Relaxed point defects in LaTi2N2 (Immm)

Each is one defect in a periodic cell, named by the atoms that it adds and removes. Nearby atoms may have rearranged, and its site needn't be the most stable one. Unless it was free, the lattice is the bulk crystal's, which may come from another functional.

One N vacancy (La15N29Ti30, net moment 0.7 μB), relaxed in r2SCAN:
74
Lattice="0 0 -11.3128 8.2784 -6.12 5.6564 -16.5569 0 22.6256" pbc="T T T"
Ti -0.101 0 -7.88
La 1.656 -2.04 -5.668
N -0.001 -2.043 -3.595
Ti -0.001 0 -3.352
Ti 3.306 -4.079 -3.336
Ti -3.314 0 -3.331
Ti -1.652 -2.038 -2.328
Ti 1.656 -2.038 -2.336
N 1.656 -4.077 -2.074
N 4.957 -4.077 -2.079
N -4.97 0 -2.068
N -1.658 0 -2.074
La -0.001 -4.069 -0.003
La 3.312 -4.069 -0.003
La -6.623 0 -0.001
La -3.31 0 0.002
La -0.006 0 -0.039
N 1.656 -4.062 2.073
N 4.964 -4.082 2.075
N -8.274 0 2.076
N -4.971 0 2.076
N -1.675 0 2.078
Ti -4.972 -2.041 2.321
Ti -1.656 -2.036 2.316
Ti 1.656 -2.051 2.358
Ti 0.004 -4.08 3.331
Ti 3.308 -4.08 3.331
Ti -9.928 0 3.338
Ti -6.623 0 3.339
Ti -3.317 0 3.338
N -6.623 -2.043 3.583
N -3.321 -2.043 3.577
N -0.022 -2.029 3.584
La -4.966 -2.051 5.653
La -1.666 -2.044 5.653
N -6.623 -2.058 7.729
N -3.314 -2.038 7.731
Ti -3.312 -4.084 7.972
Ti 0.005 -4.079 7.977
Ti -13.244 0 7.961
Ti -9.931 0 7.981
Ti -6.623 0 7.98
Ti -8.275 -2.04 8.987
Ti -4.971 -2.04 8.987
N -4.945 -4.091 9.241
N -1.646 -4.077 9.234
N -14.901 0 9.223
N -11.587 0 9.239
N -8.275 0 9.244
La -6.623 -4.08 11.301
La -3.301 -4.076 11.309
La -13.24 0 11.274
La -9.936 0 11.314
N -8.28 -4.077 13.375
N -4.966 -4.077 13.375
N -1.653 -4.082 13.388
N -11.57 0 13.391
Ti -11.59 -2.036 13.628
Ti -8.273 -2.041 13.633
Ti -9.93 -4.082 14.642
Ti -6.623 -4.082 14.633
Ti -3.315 -4.082 14.642
Ti -13.145 0 14.745
N -13.223 -2.029 14.897
N -9.924 -2.043 14.89
La -8.279 -2.051 16.966
La -11.579 -2.044 16.966
N -13.244 -2.043 19.031
N -9.931 -2.038 19.044
Ti -9.934 -4.084 19.285
Ti -6.623 -4.069 19.327
Ti -11.593 -2.038 20.298
N -8.301 -4.091 20.553
La -9.945 -4.076 22.622
